Relaxed structures from a DFT study of W(CO)6 adsorbed on bare Ge(100), with buckled dimers (p(2×2))

They can include metastable forms and reference structures, such as a clean host or a free molecule. Learned potentials proposed many of the starting structures, and made any amorphous part.

A slab (C6Ge56H16O6W), relaxed in r2SCAN+rVV10 with the first 32 atoms held:
85
Lattice="11.3135 0 0 0 11.3135 0 0 0 31" pbc="T T F"
H 3.683 0.842 5.007
H 9.322 0.855 5
H 4.815 1.974 5.007
H 10.459 1.992 5
H 0.855 3.665 5
H 6.498 3.683 5.007
H 1.992 4.802 5
H 7.63 4.815 5.007
H 3.665 6.511 5
H 9.34 6.498 5.007
H 4.802 7.649 5
H 10.472 7.63 5.007
H 0.842 9.34 5.007
H 6.511 9.322 5
H 1.974 10.472 5.007
H 7.649 10.459 5
Ge 2.828 0 5.938
Ge 8.485 0 5.938
Ge 0 2.828 5.938
Ge 5.657 2.828 5.938
Ge 2.828 5.657 5.938
Ge 8.485 5.657 5.938
Ge 0 8.485 5.938
Ge 5.657 8.485 5.938
Ge 1.414 1.414 7.353
Ge 7.071 1.414 7.353
Ge 4.243 4.243 7.353
Ge 9.899 4.243 7.353
Ge 1.414 7.071 7.353
Ge 7.071 7.071 7.353
Ge 4.243 9.899 7.353
Ge 9.899 9.899 7.353
Ge 11.309 0.005 8.764
Ge 8.533 2.777 8.757
Ge 2.78 2.872 8.76
Ge 0.01 5.65 8.758
Ge 5.651 5.666 8.759
Ge 2.873 8.439 8.76
Ge 8.435 8.532 8.76
Ge 5.662 11.308 8.762
Ge 4.227 1.451 10.083
Ge 7.11 4.229 10.07
Ge 9.893 7.111 10.073
Ge 1.455 9.887 10.088
Ge 9.911 1.376 10.265
Ge 1.38 4.255 10.262
Ge 4.256 7.041 10.261
Ge 7.037 9.915 10.265
Ge 2.848 0.011 11.485
Ge 5.667 2.852 11.459
Ge 8.511 5.665 11.45
Ge 0.006 8.505 11.472
Ge 11.3 2.81 11.719
Ge 2.815 5.647 11.713
Ge 5.644 8.474 11.722
Ge 8.466 11.304 11.728
Ge 7.054 1.549 13.043
Ge 7.209 7.06 13.021
Ge 1.412 7.194 13.044
Ge 1.541 1.42 13.063
Ge 4.178 4.073 13.054
Ge 9.713 4.165 13.058
Ge 9.832 9.727 13.074
Ge 4.069 9.827 13.09
Ge 4.92 0.667 13.845
Ge 6.318 4.934 13.825
Ge 10.592 6.297 13.822
Ge 0.656 10.597 13.851
Ge 8.906 7.98 14.646
Ge 3.241 2.374 14.676
Ge 8.001 3.236 14.672
Ge 2.335 8.89 14.672
O 7.808 11.095 15.89
O 5.257 7.112 15.956
C 7.184 10.472 16.621
C 5.57 7.964 16.655
O 3.484 11.11 17.356
C 4.423 10.495 17.572
W 6.108 9.409 17.998
C 7.794 8.324 18.437
O 8.729 7.72 18.689
C 5.072 8.379 19.436
C 6.631 10.791 19.418
O 6.92 0.24 20.218
O 4.499 7.809 20.244

A slab (C6Ge56H16O6W), relaxed in r2SCAN+rVV10 with the first 32 atoms held:
85
Lattice="11.3135 0 0 0 11.3135 0 0 0 31" pbc="T T F"
H 3.683 0.842 5.007
H 9.322 0.855 5
H 4.815 1.974 5.007
H 10.459 1.992 5
H 0.855 3.665 5
H 6.498 3.683 5.007
H 1.992 4.802 5
H 7.63 4.815 5.007
H 3.665 6.511 5
H 9.34 6.498 5.007
H 4.802 7.649 5
H 10.472 7.63 5.007
H 0.842 9.34 5.007
H 6.511 9.322 5
H 1.974 10.472 5.007
H 7.649 10.459 5
Ge 2.828 0 5.938
Ge 8.485 0 5.938
Ge 0 2.828 5.938
Ge 5.657 2.828 5.938
Ge 2.828 5.657 5.938
Ge 8.485 5.657 5.938
Ge 0 8.485 5.938
Ge 5.657 8.485 5.938
Ge 1.414 1.414 7.353
Ge 7.071 1.414 7.353
Ge 4.243 4.243 7.353
Ge 9.899 4.243 7.353
Ge 1.414 7.071 7.353
Ge 7.071 7.071 7.353
Ge 4.243 9.899 7.353
Ge 9.899 9.899 7.353
Ge 11.306 0.007 8.761
Ge 8.533 2.782 8.759
Ge 2.781 2.875 8.759
Ge 0.008 5.649 8.761
Ge 5.649 5.666 8.759
Ge 2.874 8.44 8.76
Ge 8.44 8.53 8.76
Ge 5.664 11.305 8.759
Ge 4.217 1.436 10.075
Ge 7.096 4.22 10.074
Ge 9.877 7.095 10.081
Ge 1.436 9.875 10.082
Ge 9.924 1.392 10.265
Ge 1.39 4.265 10.264
Ge 4.264 7.048 10.262
Ge 7.051 9.924 10.262
Ge 2.827 0 11.465
Ge 5.657 2.828 11.452
Ge 8.486 5.657 11.465
Ge 0 8.485 11.473
Ge 8.485 0.004 11.721
Ge 0 2.829 11.727
Ge 2.829 5.654 11.72
Ge 5.657 8.486 11.715
Ge 7.096 1.575 13.043
Ge 4.22 4.084 13.042
Ge 7.224 7.102 13.047
Ge 4.092 9.871 13.048
Ge 1.575 1.45 13.066
Ge 9.74 4.209 13.065
Ge 1.446 7.217 13.063
Ge 9.871 9.754 13.063
Ge 4.966 0.696 13.836
Ge 6.35 4.965 13.837
Ge 10.616 6.349 13.847
Ge 0.701 10.623 13.848
Ge 3.28 2.397 14.679
Ge 8.035 3.263 14.679
Ge 8.921 8.044 14.66
Ge 2.394 8.927 14.662
O 4.903 6.292 16.145
O 6.417 10.667 16.14
C 5.167 7.1 16.915
C 6.157 9.859 16.911
W 5.666 8.48 18.334
O 8.634 7.304 18.431
C 7.578 7.733 18.37
C 3.755 9.229 18.379
O 2.7 9.66 18.444
C 5.14 7.137 19.793
C 6.201 9.825 19.788
O 4.843 6.395 20.608
O 6.503 10.569 20.6

A slab (C6Ge56H16O6W), relaxed in r2SCAN+rVV10 with the first 32 atoms held:
85
Lattice="11.3135 0 0 0 11.3135 0 0 0 31" pbc="T T F"
H 3.683 0.842 5.007
H 9.322 0.855 5
H 4.815 1.974 5.007
H 10.459 1.992 5
H 0.855 3.665 5
H 6.498 3.683 5.007
H 1.992 4.802 5
H 7.63 4.815 5.007
H 3.665 6.511 5
H 9.34 6.498 5.007
H 4.802 7.649 5
H 10.472 7.63 5.007
H 0.842 9.34 5.007
H 6.511 9.322 5
H 1.974 10.472 5.007
H 7.649 10.459 5
Ge 2.828 0 5.938
Ge 8.485 0 5.938
Ge 0 2.828 5.938
Ge 5.657 2.828 5.938
Ge 2.828 5.657 5.938
Ge 8.485 5.657 5.938
Ge 0 8.485 5.938
Ge 5.657 8.485 5.938
Ge 1.414 1.414 7.353
Ge 7.071 1.414 7.353
Ge 4.243 4.243 7.353
Ge 9.899 4.243 7.353
Ge 1.414 7.071 7.353
Ge 7.071 7.071 7.353
Ge 4.243 9.899 7.353
Ge 9.899 9.899 7.353
Ge 11.306 0.008 8.761
Ge 8.531 2.781 8.759
Ge 2.783 2.874 8.76
Ge 0.009 5.649 8.759
Ge 5.647 5.665 8.759
Ge 2.873 8.44 8.76
Ge 8.438 8.533 8.759
Ge 5.664 11.306 8.761
Ge 4.219 1.437 10.082
Ge 7.093 4.218 10.075
Ge 9.879 7.097 10.074
Ge 1.439 9.879 10.082
Ge 9.921 1.39 10.265
Ge 1.39 4.263 10.262
Ge 4.266 7.05 10.263
Ge 7.048 9.924 10.265
Ge 8.486 5.658 11.45
Ge 2.829 0.001 11.474
Ge 5.657 2.829 11.466
Ge 0.001 8.488 11.465
Ge 8.484 0 11.727
Ge 11.31 2.829 11.721
Ge 2.828 5.657 11.716
Ge 5.659 8.484 11.722
Ge 9.737 4.218 13.041
Ge 7.231 7.093 13.04
Ge 1.441 7.223 13.047
Ge 1.559 1.444 13.064
Ge 7.103 1.573 13.066
Ge 4.211 4.09 13.051
Ge 9.862 9.738 13.066
Ge 4.095 9.867 13.066
Ge 4.964 0.697 13.85
Ge 6.35 4.964 13.837
Ge 10.618 6.347 13.837
Ge 0.687 10.615 13.847
Ge 3.269 2.391 14.665
Ge 8.051 3.279 14.679
Ge 8.915 8.033 14.68
Ge 2.381 8.922 14.662
O 0.662 4.912 16.122
O 4.997 6.501 16.1
C 1.464 5.193 16.892
C 4.2 6.23 16.879
C 3.615 3.816 18.347
W 2.837 5.716 18.309
C 2.059 7.615 18.346
O 4.059 2.767 18.406
O 1.615 8.665 18.407
C 1.504 5.165 19.767
C 4.181 6.272 19.756
O 0.765 4.853 20.58
O 4.927 6.585 20.562

A slab (C6Ge56H16O6W), relaxed in r2SCAN+rVV10 with the first 32 atoms held:
85
Lattice="11.3135 0 0 0 11.3135 0 0 0 31" pbc="T T F"
H 3.683 0.842 5.007
H 9.322 0.855 5
H 4.815 1.974 5.007
H 10.459 1.992 5
H 0.855 3.665 5
H 6.498 3.683 5.007
H 1.992 4.802 5
H 7.63 4.815 5.007
H 3.665 6.511 5
H 9.34 6.498 5.007
H 4.802 7.649 5
H 10.472 7.63 5.007
H 0.842 9.34 5.007
H 6.511 9.322 5
H 1.974 10.472 5.007
H 7.649 10.459 5
Ge 2.828 0 5.938
Ge 8.485 0 5.938
Ge 0 2.828 5.938
Ge 5.657 2.828 5.938
Ge 2.828 5.657 5.938
Ge 8.485 5.657 5.938
Ge 0 8.485 5.938
Ge 5.657 8.485 5.938
Ge 1.414 1.414 7.353
Ge 7.071 1.414 7.353
Ge 4.243 4.243 7.353
Ge 9.899 4.243 7.353
Ge 1.414 7.071 7.353
Ge 7.071 7.071 7.353
Ge 4.243 9.899 7.353
Ge 9.899 9.899 7.353
Ge 11.306 0.008 8.76
Ge 8.531 2.784 8.76
Ge 2.784 2.874 8.761
Ge 0.007 5.647 8.758
Ge 5.649 5.664 8.761
Ge 2.877 8.44 8.76
Ge 8.438 8.532 8.759
Ge 5.664 11.307 8.762
Ge 4.217 1.437 10.085
Ge 7.09 4.216 10.08
Ge 9.872 7.089 10.073
Ge 1.438 9.875 10.076
Ge 9.925 1.395 10.263
Ge 1.397 4.27 10.262
Ge 4.271 7.054 10.265
Ge 7.051 9.926 10.265
Ge 0 8.477 11.45
Ge 2.824 0 11.472
Ge 5.659 2.825 11.474
Ge 8.478 5.656 11.463
Ge 8.491 0.003 11.722
Ge 0.005 2.834 11.717
Ge 2.835 5.664 11.72
Ge 5.661 8.492 11.727
Ge 9.753 4.226 13.042
Ge 1.45 7.236 13.047
Ge 9.89 9.745 13.033
Ge 1.573 1.46 13.061
Ge 7.114 1.57 13.07
Ge 4.226 4.106 13.06
Ge 7.241 7.121 13.066
Ge 4.091 9.876 13.067
Ge 6.367 4.982 13.845
Ge 10.631 6.361 13.839
Ge 0.705 10.63 13.834
Ge 4.971 0.701 13.851
Ge 3.282 2.401 14.665
Ge 8.059 3.289 14.664
Ge 8.949 8.068 14.677
Ge 2.387 8.928 14.681
O 10.277 0.496 16.066
O 0.622 4.819 16.125
C 10.606 1.268 16.848
C 0.368 3.996 16.881
O 2.824 1.314 18.224
C 1.783 1.783 18.218
W 11.209 2.587 18.282
C 9.314 3.364 18.418
O 8.264 3.796 18.527
C 10.713 1.212 19.72
C 0.52 3.88 19.748
O 10.435 0.449 20.523
O 0.87 4.596 20.566

A slab (C6Ge56H16O6W), relaxed in r2SCAN+rVV10 with the first 32 atoms held:
85
Lattice="11.3135 0 0 0 11.3135 0 0 0 31" pbc="T T F"
H 3.683 0.842 5.007
H 9.322 0.855 5
H 4.815 1.974 5.007
H 10.459 1.992 5
H 0.855 3.665 5
H 6.498 3.683 5.007
H 1.992 4.802 5
H 7.63 4.815 5.007
H 3.665 6.511 5
H 9.34 6.498 5.007
H 4.802 7.649 5
H 10.472 7.63 5.007
H 0.842 9.34 5.007
H 6.511 9.322 5
H 1.974 10.472 5.007
H 7.649 10.459 5
Ge 2.828 0 5.938
Ge 8.485 0 5.938
Ge 0 2.828 5.938
Ge 5.657 2.828 5.938
Ge 2.828 5.657 5.938
Ge 8.485 5.657 5.938
Ge 0 8.485 5.938
Ge 5.657 8.485 5.938
Ge 1.414 1.414 7.353
Ge 7.071 1.414 7.353
Ge 4.243 4.243 7.353
Ge 9.899 4.243 7.353
Ge 1.414 7.071 7.353
Ge 7.071 7.071 7.353
Ge 4.243 9.899 7.353
Ge 9.899 9.899 7.353
Ge 11.312 0.001 8.768
Ge 8.524 2.79 8.76
Ge 2.79 2.867 8.76
Ge 0.016 5.645 8.755
Ge 5.635 5.679 8.753
Ge 2.865 8.449 8.767
Ge 8.447 8.524 8.761
Ge 5.669 11.297 8.755
Ge 4.222 1.416 10.073
Ge 7.076 4.237 10.062
Ge 9.897 7.092 10.074
Ge 1.437 9.876 10.115
Ge 9.919 1.394 10.255
Ge 1.403 4.269 10.26
Ge 4.255 7.058 10.269
Ge 7.045 9.911 10.26
Ge 5.633 2.844 11.422
Ge 8.468 5.682 11.422
Ge 2.834 0.015 11.495
Ge 11.299 8.479 11.496
Ge 0.01 2.825 11.703
Ge 2.818 5.673 11.736
Ge 5.64 8.496 11.736
Ge 8.489 11.303 11.704
Ge 7.032 1.539 12.972
Ge 4.195 4.044 13.011
Ge 9.774 4.283 12.969
Ge 7.269 7.119 13.012
Ge 1.571 1.457 13.063
Ge 1.449 7.245 13.101
Ge 9.857 9.742 13.064
Ge 4.069 9.866 13.101
Ge 4.937 0.691 13.898
Ge 10.623 6.376 13.897
Ge 0.65 10.664 13.919
Ge 6.271 5.043 13.986
Ge 8.065 3.251 14.446
Ge 3.252 2.421 14.703
Ge 8.893 8.062 14.704
Ge 2.368 8.946 14.735
C 5.485 5.818 15.621
O 10.966 0.352 16.039
C 10.161 1.159 16.267
O 6.447 0.439 16.421
O 10.891 4.873 16.404
O 4.902 6.39 16.409
C 7.313 1.167 16.649
C 10.163 4.008 16.638
W 8.807 2.52 16.875
C 7.479 3.86 17.663
O 6.738 4.611 18.112
C 9.314 2.019 18.745
O 9.602 1.734 19.819

A slab (Ge56H16), relaxed in r2SCAN+rVV10 with the first 32 atoms held:
72
Lattice="11.3135 0 0 0 11.3135 0 0 0 27" pbc="T T F"
H 3.683 0.842 5.007
H 9.322 0.855 5
H 4.815 1.974 5.007
H 10.459 1.992 5
H 0.855 3.665 5
H 6.498 3.683 5.007
H 1.992 4.802 5
H 7.63 4.815 5.007
H 3.665 6.511 5
H 9.34 6.498 5.007
H 4.802 7.649 5
H 10.472 7.63 5.007
H 0.842 9.34 5.007
H 6.511 9.322 5
H 1.974 10.472 5.007
H 7.649 10.459 5
Ge 2.828 0 5.938
Ge 8.485 0 5.938
Ge 0 2.828 5.938
Ge 5.657 2.828 5.938
Ge 2.828 5.657 5.938
Ge 8.485 5.657 5.938
Ge 0 8.485 5.938
Ge 5.657 8.485 5.938
Ge 1.414 1.414 7.353
Ge 7.071 1.414 7.353
Ge 4.243 4.243 7.353
Ge 9.899 4.243 7.353
Ge 1.414 7.071 7.353
Ge 7.071 7.071 7.353
Ge 4.243 9.899 7.353
Ge 9.899 9.899 7.353
Ge 11.308 0.008 8.76
Ge 8.532 2.781 8.759
Ge 2.781 2.874 8.758
Ge 0.008 5.651 8.761
Ge 5.652 5.664 8.761
Ge 2.876 8.436 8.759
Ge 8.437 8.531 8.759
Ge 5.665 11.308 8.761
Ge 4.232 1.455 10.079
Ge 7.113 4.233 10.081
Ge 9.889 7.113 10.079
Ge 1.456 9.889 10.076
Ge 9.918 1.387 10.262
Ge 1.385 4.259 10.261
Ge 4.261 7.04 10.263
Ge 7.044 9.918 10.262
Ge 2.847 0.015 11.467
Ge 5.673 2.847 11.466
Ge 8.508 5.671 11.47
Ge 0.016 8.506 11.466
Ge 11.309 2.819 11.72
Ge 2.819 5.647 11.72
Ge 5.652 8.476 11.719
Ge 8.478 11.308 11.718
Ge 1.418 7.204 13.047
Ge 1.55 1.42 13.053
Ge 7.077 1.546 13.051
Ge 4.186 4.071 13.066
Ge 9.731 4.182 13.066
Ge 7.205 7.077 13.055
Ge 9.845 9.732 13.06
Ge 4.072 9.838 13.06
Ge 4.937 0.664 13.834
Ge 6.328 4.934 13.837
Ge 10.593 6.324 13.84
Ge 0.671 10.594 13.841
Ge 3.25 2.357 14.67
Ge 8.019 3.245 14.672
Ge 8.906 8.022 14.667
Ge 2.362 8.9 14.666
